Relaxed point defects in Y2TiO5 (Pnma)

Each is one defect in a periodic cell, named by the atoms that it adds and removes. Nearby atoms may have rearranged, and its site needn't be the most stable one. Unless it was free, the lattice is the bulk crystal's, which may come from another functional.

One interstitial Kr atom (KrO60Ti12Y24, charge +2), loosely relaxed in r2SCAN:
97
Lattice="10.3399 0 0 0 11.0615 0 0 0 11.2424" pbc="T T T"
O 2.213 0.996 0.404
O 2.207 8.22 0.403
Y 3.139 10.137 0.363
O 2.292 4.611 0.458
Y 3.685 2.846 0.603
Y 3.686 6.376 0.603
O 5.06 4.611 1.199
O 7.926 0.918 1.345
O 5.227 1.119 1.318
O 7.886 4.612 1.318
O 5.216 8.12 1.317
O 7.918 8.304 1.345
Ti 8.551 2.767 1.355
Ti 8.549 6.456 1.357
Ti 8.584 10.141 1.364
Kr 5.484 10.151 1.462
O 10.288 2.777 1.743
O 10.285 6.445 1.745
O 10.338 10.139 1.682
Y 1.189 0.945 2.546
Y 1.199 4.611 2.524
Y 1.187 8.274 2.548
O 2.586 10.14 2.526
O 2.55 2.763 2.568
O 2.55 6.458 2.568
O 7.751 2.793 3.087
Y 6.373 4.611 3.141
O 7.75 6.429 3.089
O 7.807 10.142 3.121
Y 6.518 0.997 3.362
Y 6.515 8.226 3.359
O 5.164 2.77 3.96
O 5.163 6.452 3.958
O 5.179 10.14 4.168
O 2.77 0.919 4.296
Ti 3.407 2.766 4.284
O 2.783 4.61 4.298
Ti 3.405 6.454 4.285
O 2.768 8.301 4.297
Ti 3.408 10.14 4.31
O 10.318 0.934 4.442
O 10.319 4.611 4.442
O 10.317 8.288 4.444
Y 8.99 2.805 5.029
Y 8.989 6.416 5.03
Y 9.014 10.142 5.049
O 7.616 0.936 5.209
O 7.523 4.61 5.155
O 7.615 8.287 5.209
O 2.86 2.76 6.092
O 2.86 6.46 6.093
O 2.809 10.141 6.096
Y 1.418 0.938 6.241
Y 1.441 4.611 6.246
Y 1.418 8.283 6.242
O 0.071 2.79 6.81
O 0.07 6.431 6.81
O 0.085 10.141 6.839
O 7.569 2.77 6.947
O 7.567 6.451 6.947
Ti 6.968 0.919 6.999
Ti 6.932 4.61 6.958
Ti 6.967 8.304 6.999
O 7.606 10.142 6.964
O 5.194 4.61 7.338
O 5.226 0.915 7.359
O 5.225 8.307 7.359
Y 3.988 2.772 8.107
Y 3.989 6.449 8.107
Y 3.948 10.141 8.08
O 2.638 0.945 8.182
O 2.64 4.61 8.173
O 2.638 8.276 8.182
O 7.797 0.923 8.684
Y 9.104 2.813 8.705
O 7.736 4.61 8.682
Y 9.102 6.409 8.705
O 7.797 8.3 8.683
Y 9.178 10.142 8.749
O 10.303 1.027 9.44
O 10.301 8.195 9.439
O 0.02 4.612 9.466
Ti 1.685 1.02 9.792
Ti 1.755 4.611 9.842
Ti 1.683 8.199 9.791
O 2.001 10.14 9.79
O 2.409 2.805 9.891
O 2.41 6.417 9.889
O 5.208 2.749 10.09
O 5.208 6.477 10.09
O 4.967 10.141 10.075
Y 6.622 0.981 10.542
Y 6.621 8.243 10.543
Y 6.558 4.612 10.64
O 7.995 2.764 10.768
O 7.995 6.46 10.768
O 7.979 10.142 10.767

One interstitial Kr atom (KrO60Ti12Y24), loosely relaxed in r2SCAN:
97
Lattice="10.3399 0 0 0 11.0615 0 0 0 11.2424" pbc="T T T"
Kr 0.211 10.117 0.061
O 2.359 0.929 0.434
O 2.362 8.269 0.434
O 2.324 4.6 0.464
Y 3.773 2.76 0.622
Y 3.77 6.441 0.619
Y 3.781 10.129 0.609
O 5.109 0.923 1.183
O 5.121 4.602 1.184
O 5.112 8.274 1.182
O 7.925 4.601 1.296
O 7.916 0.917 1.366
Ti 8.54 2.76 1.352
Ti 8.542 6.442 1.353
O 7.917 8.283 1.366
Ti 8.415 10.131 1.537
O 10.278 2.737 1.754
O 10.28 6.463 1.755
Y 1.194 4.599 2.491
Y 1.187 0.937 2.587
O 2.526 2.758 2.574
O 2.527 6.442 2.574
Y 1.186 8.261 2.589
O 2.454 10.129 2.55
O 9.946 10.134 2.618
O 7.661 2.772 3.038
O 7.661 6.427 3.039
Y 6.275 0.965 3.149
Y 6.355 4.599 3.114
O 7.406 10.131 3.059
Y 6.277 8.235 3.151
O 5.094 2.789 3.924
O 5.093 6.411 3.923
O 5.032 10.129 3.931
O 2.726 0.92 4.319
Ti 3.353 2.769 4.293
O 2.713 4.6 4.309
Ti 3.352 6.43 4.295
O 2.724 8.277 4.32
Ti 3.311 10.129 4.292
O 10.283 4.598 4.407
O 10.334 1.035 4.512
O 10.333 8.167 4.514
Y 9.014 10.131 4.815
Y 8.944 2.776 4.97
Y 8.945 6.422 4.969
O 7.536 0.912 5.096
O 7.496 4.6 5.125
O 7.538 8.288 5.098
O 2.841 2.761 6.107
O 2.842 6.438 6.11
O 2.801 10.129 6.115
Y 1.388 0.936 6.315
Y 1.399 4.602 6.267
Y 1.387 8.261 6.318
O 0.024 10.13 6.734
O 0.058 2.815 6.798
O 0.055 6.384 6.799
Ti 7.009 0.91 6.918
O 7.622 2.758 6.916
Ti 6.994 4.6 6.942
O 7.622 6.442 6.917
Ti 7.006 8.291 6.919
O 7.598 10.131 6.897
O 5.272 0.93 7.288
O 5.251 4.598 7.302
O 5.271 8.271 7.289
Y 4.043 2.78 8.094
Y 4.045 6.417 8.095
Y 4.062 10.132 8.072
O 2.776 0.934 8.162
O 2.686 4.598 8.178
O 2.78 8.266 8.164
Y 9.123 10.134 8.623
O 7.838 0.904 8.652
Y 9.157 2.767 8.711
O 7.812 4.599 8.664
Y 9.156 6.433 8.713
O 7.842 8.298 8.651
O 0.189 0.974 9.22
O 0.194 8.227 9.206
O 0.084 4.601 9.488
Ti 1.891 0.947 9.806
Ti 1.894 8.254 9.806
O 2.536 10.131 9.844
O 2.485 2.771 9.899
Ti 1.823 4.6 9.872
O 2.484 6.427 9.896
O 5.256 2.776 10.045
O 5.257 6.424 10.046
O 5.24 10.13 10.032
Y 6.589 0.896 10.613
Y 6.591 4.6 10.604
Y 6.591 8.304 10.611
O 8.047 2.728 10.764
O 8.048 6.473 10.765
O 7.883 10.131 10.846

One interstitial Kr atom (KrO60Ti12Y24, charge -2), loosely relaxed in r2SCAN:
97
Lattice="10.3399 0 0 0 11.0615 0 0 0 11.2424" pbc="T T T"
Kr 0.248 10.142 0.064
O 2.379 0.941 0.477
O 2.339 4.61 0.494
O 2.38 8.279 0.477
Y 3.761 2.764 0.625
Y 3.762 6.456 0.625
Y 3.782 10.141 0.618
O 5.123 0.932 1.191
O 5.129 4.608 1.195
O 5.125 8.287 1.19
O 7.914 0.947 1.346
O 7.925 4.61 1.302
O 7.917 8.272 1.348
Ti 8.56 2.762 1.36
Ti 8.56 6.456 1.36
Ti 8.49 10.141 1.508
O 10.309 2.75 1.756
O 10.31 6.471 1.755
Y 1.221 4.609 2.503
Y 1.211 0.942 2.595
O 2.546 2.768 2.585
O 2.546 6.451 2.585
Y 1.212 8.277 2.596
O 2.484 10.141 2.557
O 10.012 10.138 2.649
Y 6.321 0.958 3.139
O 7.687 2.786 3.058
Y 6.375 4.61 3.117
O 7.687 6.433 3.059
Y 6.322 8.261 3.14
O 7.456 10.141 3.069
O 5.124 2.789 3.931
O 5.125 6.43 3.929
O 5.062 10.141 3.936
O 2.744 0.932 4.337
Ti 3.379 2.776 4.303
O 2.74 4.61 4.324
Ti 3.379 6.446 4.303
O 2.747 8.29 4.338
Ti 3.336 10.141 4.3
O 10.298 4.61 4.414
O 0.014 1.064 4.524
O 0.015 8.156 4.527
Y 9.029 10.141 4.795
Y 8.955 2.786 4.984
Y 8.955 6.433 4.984
O 7.565 0.921 5.097
O 7.51 4.609 5.123
O 7.565 8.299 5.097
O 2.845 2.773 6.127
O 2.842 6.447 6.128
O 2.797 10.141 6.133
Y 1.403 0.95 6.324
Y 1.419 4.61 6.264
Y 1.403 8.271 6.326
O 0.026 10.142 6.729
O 0.063 2.835 6.811
O 0.061 6.383 6.811
Ti 7.002 0.918 6.92
O 7.623 2.77 6.916
Ti 6.985 4.61 6.948
O 7.622 6.45 6.915
Ti 7.002 8.301 6.92
O 7.592 10.141 6.899
O 5.261 0.941 7.289
O 5.238 4.61 7.308
O 5.261 8.28 7.289
Y 4.024 2.786 8.113
Y 4.024 6.434 8.111
Y 4.04 10.142 8.091
O 2.769 0.942 8.166
O 2.683 4.61 8.179
O 2.772 8.278 8.167
Y 9.11 10.142 8.636
O 7.826 0.92 8.655
Y 9.151 2.777 8.72
O 7.804 4.611 8.67
Y 9.151 6.443 8.72
O 7.829 8.301 8.655
O 0.161 0.983 9.205
O 0.164 8.239 9.199
O 0.068 4.61 9.503
Ti 1.866 0.949 9.825
Ti 1.867 8.273 9.825
O 2.479 2.787 9.917
Ti 1.818 4.61 9.884
O 2.48 6.434 9.918
O 2.538 10.141 9.873
O 5.243 10.14 10.042
O 5.257 2.784 10.055
O 5.258 6.436 10.054
Y 6.608 0.904 10.624
Y 6.607 4.61 10.62
Y 6.609 8.316 10.623
O 8.049 2.75 10.753
O 8.05 6.472 10.754
O 7.908 10.14 10.798

One interstitial Kr atom (KrO60Ti12Y24, charge -1, atomic moments summing to 0.9 μB), loosely relaxed in r2SCAN:
97
Lattice="10.3399 0 0 0 11.0615 0 0 0 11.2424" pbc="T T T"
O 2.291 0.912 0.495
O 2.29 4.619 0.495
O 2.456 8.297 0.455
Y 3.746 2.765 0.628
Y 3.741 6.465 0.618
Y 3.742 10.128 0.618
O 5.093 0.943 1.194
O 5.092 4.588 1.194
O 5.106 8.296 1.205
O 7.867 0.939 1.335
O 7.866 4.589 1.336
Ti 8.525 2.765 1.364
Ti 8.473 6.425 1.427
O 7.813 8.296 1.388
Ti 8.475 10.164 1.424
O 10.266 2.764 1.753
O 10.167 6.39 2.064
O 10.171 10.199 2.053
Y 1.198 0.933 2.53
Y 1.198 4.597 2.532
O 2.543 2.765 2.582
O 2.519 6.455 2.598
Y 1.242 8.296 2.621
O 2.519 10.137 2.598
Y 6.31 0.941 3.137
O 7.663 2.765 3.061
Y 6.309 4.589 3.138
O 7.57 6.432 3.075
O 7.574 10.16 3.074
Y 6.29 8.297 3.155
O 5.104 2.765 3.939
O 5.08 6.436 3.961
O 5.081 10.157 3.96
O 2.73 0.926 4.326
Ti 3.362 2.766 4.3
O 2.73 4.605 4.326
Ti 3.342 6.456 4.329
O 2.76 8.297 4.346
Ti 3.342 10.137 4.329
O 10.288 0.996 4.432
O 10.288 4.534 4.434
O 10.323 8.297 4.511
Y 8.971 6.428 4.919
Y 8.97 10.164 4.921
Y 8.943 2.765 4.982
O 7.504 0.926 5.126
O 7.504 4.605 5.126
O 7.546 8.297 5.117
O 2.854 2.766 6.113
O 2.798 6.451 6.141
O 2.799 10.142 6.141
Y 1.398 0.946 6.261
Y 1.398 4.586 6.262
Y 1.314 8.297 6.459
O 0.008 6.306 6.713
O 0.008 10.288 6.713
O 0.06 2.766 6.83
Ti 6.987 0.929 6.944
O 7.622 2.766 6.925
Ti 6.987 4.602 6.944
O 7.615 6.446 6.912
Ti 7.025 8.296 6.943
O 7.615 10.146 6.913
O 5.247 0.947 7.318
O 5.247 4.584 7.318
O 5.303 8.296 7.301
Y 3.988 2.766 8.133
Y 4.032 6.418 8.113
Y 4.033 10.175 8.113
O 2.67 0.952 8.186
O 2.67 4.58 8.186
O 2.904 8.297 8.168
Y 9.16 6.438 8.643
O 0.327 8.297 8.581
Y 9.161 10.154 8.644
O 7.813 0.926 8.658
Y 9.149 2.766 8.742
O 7.812 4.605 8.658
O 7.86 8.296 8.686
O 0.06 0.904 9.481
O 0.059 4.627 9.482
Ti 1.867 8.297 9.751
Ti 1.806 0.919 9.89
O 2.442 2.766 9.947
Ti 1.806 4.613 9.89
O 2.46 6.405 9.895
O 2.462 10.188 9.895
O 5.235 2.765 10.059
O 5.245 6.449 10.062
O 5.246 10.144 10.063
Y 6.583 0.915 10.616
Y 6.581 4.615 10.616
Y 6.571 8.295 10.632
O 8.024 2.766 10.767
O 7.989 6.431 10.785
O 7.994 10.159 10.784
Kr 10.117 8.282 11.182

One interstitial Kr atom (KrO60Ti12Y24, charge +1, atomic moments summing to 0.9 μB), loosely relaxed in r2SCAN:
97
Lattice="10.3399 0 0 0 11.0615 0 0 0 11.2424" pbc="T T T"
O 2.259 0.977 0.411
O 2.24 8.234 0.41
Y 3.236 10.129 0.39
O 2.24 4.613 0.451
Y 3.694 2.862 0.588
Y 3.697 6.365 0.59
O 5.057 4.614 1.181
O 5.317 1.517 1.296
O 7.88 4.612 1.314
O 5.287 7.748 1.289
O 7.995 0.927 1.354
Ti 8.562 2.773 1.359
Ti 8.556 6.45 1.359
O 7.983 8.296 1.354
Ti 8.614 10.141 1.37
Kr 5.63 10.167 1.493
O 10.299 2.783 1.746
O 0.031 10.139 1.684
O 10.293 6.438 1.75
Y 1.208 0.948 2.542
Y 1.207 4.61 2.524
Y 1.204 8.269 2.546
O 2.608 10.138 2.535
O 2.558 2.77 2.577
O 2.556 6.451 2.578
O 7.755 2.808 3.091
Y 6.357 4.611 3.126
O 7.748 6.417 3.089
O 7.837 10.142 3.124
Y 6.494 1.029 3.315
Y 6.485 8.2 3.304
O 5.17 2.793 4.038
O 5.168 6.429 4.031
O 5.185 10.139 4.185
O 2.776 0.916 4.302
Ti 3.405 2.769 4.295
O 2.773 4.61 4.312
Ti 3.403 6.451 4.295
O 2.771 8.301 4.304
Ti 3.421 10.139 4.317
O 10.319 0.93 4.44
O 10.311 4.611 4.445
O 10.316 8.29 4.442
Y 8.977 2.8 5.027
Y 8.973 6.423 5.025
Y 8.986 10.141 5.048
O 7.595 0.939 5.199
O 7.526 4.61 5.152
O 7.588 8.284 5.195
O 2.824 2.759 6.094
O 2.824 6.46 6.095
O 2.797 10.14 6.101
Y 1.403 0.93 6.243
Y 1.417 4.611 6.249
Y 1.402 8.289 6.244
O 0.052 2.78 6.816
O 0.05 6.44 6.815
O 0.066 10.141 6.846
O 7.56 2.769 6.943
Ti 6.922 4.61 6.947
O 7.557 6.453 6.941
Ti 6.949 0.921 6.993
Ti 6.946 8.302 6.991
O 7.586 10.142 6.961
O 5.203 0.91 7.334
O 5.176 4.609 7.286
O 5.201 8.31 7.333
Y 3.976 2.776 8.095
Y 3.977 6.443 8.095
Y 3.944 10.14 8.085
O 2.628 0.937 8.184
O 2.626 4.609 8.172
O 2.628 8.282 8.183
O 7.765 0.925 8.69
Y 9.085 2.802 8.711
O 7.732 4.61 8.669
Y 9.08 6.42 8.71
O 7.761 8.297 8.689
Y 9.129 10.141 8.758
O 10.304 1.007 9.45
O 10.3 8.212 9.445
O 10.338 4.612 9.461
Ti 1.691 1.004 9.807
Ti 1.732 4.611 9.848
Ti 1.686 8.212 9.803
O 2.06 10.138 9.816
O 2.383 2.797 9.879
O 2.384 6.423 9.876
O 5.208 2.79 10.01
O 5.207 6.431 10.011
O 4.984 10.139 10.08
Y 6.597 1.005 10.6
Y 6.554 4.611 10.624
Y 6.589 8.219 10.603
O 8 2.769 10.77
O 7.997 6.455 10.769
O 7.985 10.141 10.78
